Relaxed surfaces of CdBe4Te5 (I-4m2)

Miller indices refer to the conventional cell with roughly a = 4.0 Å, c = 29.6 Å. A slab's termination, or an adsorbate's site, needn't be the most stable one. Unless it was free, the lattice is the bulk crystal's, which may come from another functional.

A (1 1 10) slab (20 Be, 5 Cd and 25 Te atoms), relaxed in r2SCAN+rVV10:
50
Lattice="5.7616 0 0 0 20.6559 0 0 0 23.2038" pbc="T T F"
Te 1.711 0.217 6.809
Te 1.174 5.106 7.319
Te 1.494 16.875 7.401
Te 1.394 8.972 7.513
Te 1.426 12.917 7.547
Cd 2.512 2.726 7.639
Be 2.667 18.917 7.818
Be 2.494 6.946 8.06
Be 2.609 14.898 8.095
Be 2.556 10.933 8.161
Cd 0.258 0.629 9.18
Te 4.533 18.92 9.276
Be 0.059 4.934 9.498
Be 0.138 16.888 9.458
Te 4.431 2.92 9.606
Te 4.342 6.912 9.583
Be 0.041 8.906 9.564
Be 0.097 12.904 9.615
Te 4.441 14.907 9.609
Te 4.4 10.916 9.656
Te 1.506 4.876 11.539
Te 1.534 16.879 11.513
Be 2.986 2.868 11.595
Be 2.914 6.893 11.581
Te 1.454 8.887 11.602
Be 2.914 10.88 11.623
Be 2.986 14.906 11.609
Cd 3.042 19.215 11.602
Te 1.534 0.895 11.691
Te 1.506 12.897 11.665
Te 4.4 6.858 13.548
Te 4.441 2.867 13.595
Be 0.097 4.869 13.589
Be 0.041 8.868 13.64
Te 4.342 10.862 13.62
Te 4.431 14.854 13.597
Be 0.138 0.885 13.746
Be 0.059 12.839 13.706
Te 4.533 19.51 13.928
Cd 0.258 17.144 14.023
Be 2.556 6.841 15.043
Be 2.609 2.875 15.109
Be 2.494 10.828 15.143
Be 2.667 19.512 15.386
Cd 2.512 15.048 15.565
Te 1.426 4.856 15.657
Te 1.394 8.802 15.691
Te 1.494 0.899 15.803
Te 1.174 12.667 15.885
Te 1.711 17.557 16.395

A (100) slab (24 Be, 6 Cd and 30 Te atoms), relaxed in r2SCAN+rVV10:
60
Lattice="4.074 0 0 0 29.6106 0 0 0 24.5651" pbc="T T F"
Te 2.037 12.842 6.822
Te 2.037 2.121 6.907
Te 2.037 24.816 7.038
Te 2.037 7.548 7.149
Te 2.037 19.352 7.19
Cd 0 0.433 7.54
Be 0 6.446 7.749
Be 0 11.873 7.656
Be 0 23.76 7.709
Be 0 18.261 7.82
Te 0 27.663 8.92
Cd 2.037 14.58 9.016
Be 2.037 26.272 9.012
Be 2.037 3.213 9.072
Te 0 4.612 9.25
Be 2.037 8.793 9.258
Be 2.037 20.645 9.275
Te 0 22.036 9.332
Te 0 10.188 9.357
Te 0 16.47 9.374
Te 2.037 1.775 11.08
Cd 0 29.472 11.098
Te 2.037 24.977 11.153
Be 0 5.974 11.297
Te 2.037 7.383 11.289
Te 2.037 12.924 11.313
Te 2.037 19.281 11.331
Be 0 23.566 11.257
Be 0 11.563 11.399
Be 0 17.87 11.416
Be 2.037 3.065 13.149
Te 0 4.475 13.234
Be 2.037 26.368 13.166
Be 2.037 8.761 13.308
Be 2.037 20.779 13.268
Te 0 22.188 13.276
Te 0 27.73 13.253
Te 0 10.171 13.412
Cd 2.037 14.666 13.467
Te 0 16.58 13.485
Te 2.037 1.664 15.191
Te 2.037 7.231 15.233
Te 2.037 24.993 15.208
Be 0 5.84 15.29
Te 2.037 19.417 15.315
Be 0 23.599 15.307
Be 0 18.018 15.493
Cd 0 29.385 15.549
Be 0 11.467 15.553
Te 2.037 12.858 15.645
Be 2.037 3.456 16.745
Be 2.037 21.251 16.816
Be 2.037 8.954 16.856
Be 2.037 26.679 16.909
Cd 2.037 15.239 17.025
Te 0 4.547 17.375
Te 0 22.353 17.417
Te 0 10.01 17.527
Te 0 16.926 17.658
Te 0 27.647 17.744

A (101) slab (12 Be, 3 Cd and 15 Te atoms), relaxed in r2SCAN+rVV10 with the first 10 atoms held:
30
Lattice="4.074 0 0 -2.037 14.9448 0 0 0 25.7892" pbc="T T F"
Be 2.037 2.378 11.226
Te 0 3.757 11.416
Be 2.037 7.872 11.982
Te 0 9.244 12.171
Cd 2.037 13.834 12.802
Te 2.037 0.757 13.059
Be 0 4.852 13.623
Te 2.037 6.223 13.811
Be 0 10.345 14.378
Te 2.037 11.689 14.563
Te 0 4.506 7.255
Be 2.037 3.361 7.656
Te 0 9.806 7.988
Be 2.037 8.657 8.467
Te 2.037 1.36 8.939
Cd 2.037 14.496 9.119
Be 0 5.386 9.59
Te 2.037 6.727 9.822
Be 0 10.791 10.245
Te 2.037 12.175 10.433
Be 2.037 1.713 15.377
Te 0 3.141 15.381
Be 2.037 7.332 16.059
Te 0 8.712 16.179
Cd 2.037 13.326 16.998
Be 0 4.73 17.149
Te 2.037 0.241 17.225
Te 2.037 5.731 17.901
Be 0 10.305 18.01
Te 2.037 11.173 18.879

A (118) slab (40 Be, 10 Cd and 50 Te atoms), relaxed in r2SCAN+rVV10 with the first 38 atoms held:
100
Lattice="11.5231 0 0 2.8808 18.7611 0 0 0 25.7894" pbc="T T F"
Be 5.762 11.125 10.908
Be 11.523 11.125 10.908
Te 4.321 9.147 11.194
Te 10.083 9.147 11.194
Be 5.762 7.164 11.476
Be 11.523 7.164 11.476
Te 4.321 0.464 11.737
Te 10.083 0.464 11.737
Cd 5.762 2.837 11.758
Cd 11.523 2.837 11.758
Te 4.321 5.209 11.779
Te 10.083 5.209 11.779
Be 2.881 17.27 12.04
Be 8.642 17.27 12.04
Te 7.202 15.287 12.322
Te 12.963 15.287 12.322
Be 2.881 13.309 12.608
Be 8.642 13.309 12.608
Te 7.202 11.333 12.895
Te 12.963 11.333 12.895
Be 2.881 9.356 13.181
Be 8.642 9.356 13.181
Te 1.44 7.378 13.467
Te 7.202 7.378 13.467
Be 2.881 5.395 13.749
Be 8.642 5.395 13.749
Cd 2.881 1.067 14.031
Cd 8.642 1.067 14.031
Te 4.321 17.456 14.01
Te 10.083 17.456 14.01
Te 1.44 3.44 14.053
Te 7.202 3.44 14.053
Be 5.762 15.501 14.314
Be 11.523 15.501 14.314
Te 4.321 13.518 14.596
Te 10.083 13.518 14.596
Be 5.762 11.54 14.881
Be 11.523 11.54 14.881
Te 9.977 3.875 6.949
Te 4.769 4.103 6.897
Te 4.269 0.029 7.708
Te 10.04 0.022 7.715
Cd 11.558 5.8 7.738
Be 5.411 2.136 7.944
Be 11.173 2.091 8.054
Te 7.13 14.823 8.28
Te 12.888 14.841 8.259
Be 8.253 16.898 8.598
Be 14.041 16.89 8.597
Te 12.836 10.942 8.795
Te 7.102 10.905 8.855
Cd 3.443 4.624 9.167
Be 8.247 12.945 9.183
Be 2.494 12.971 9.152
Te 6.898 7.067 9.278
Te 1.555 2.4 9.445
Cd 8.524 4.81 9.375
Te 7.282 2.278 9.479
Te 1.568 6.982 9.542
Be 2.548 9.158 9.62
Be 2.9 0.333 9.712
Be 8.666 0.293 9.746
Be 8.19 8.983 9.711
Te 4.36 17.086 10.076
Te 10.118 17.061 10.076
Be 5.773 15.083 10.302
Be 11.548 15.078 10.308
Te 4.338 13.107 10.647
Te 10.113 13.107 10.654
Te 4.352 9.553 15.135
Te 10.098 9.565 15.144
Be 5.789 7.575 15.483
Be 11.533 7.593 15.485
Te 4.363 5.581 15.709
Te 10.115 5.603 15.717
Be 11.546 3.611 16.042
Be 5.782 3.569 16.076
Be 2.429 13.68 16.078
Be 8.311 13.504 16.171
Te 4.434 1.505 16.346
Te 10.165 1.624 16.311
Te 7.328 15.682 16.25
Cd 2.759 17.851 16.411
Te 12.656 15.595 16.515
Be 2.491 9.721 16.606
Be 8.25 9.691 16.638
Cd 9.197 18.037 16.621
Te 12.865 11.758 16.934
Te 7.073 11.723 16.995
Be 2.517 5.787 17.185
Be 8.253 5.753 17.198
Te 1.372 7.843 17.512
Te 7.123 7.822 17.529
Be 2.53 1.82 17.736
Be 8.293 1.758 17.843
Te 1.401 3.892 18.069
Te 7.148 3.863 18.084
Cd 5.798 16.876 18.05
Te 1.334 0.036 18.84
Te 10.537 18.549 18.886
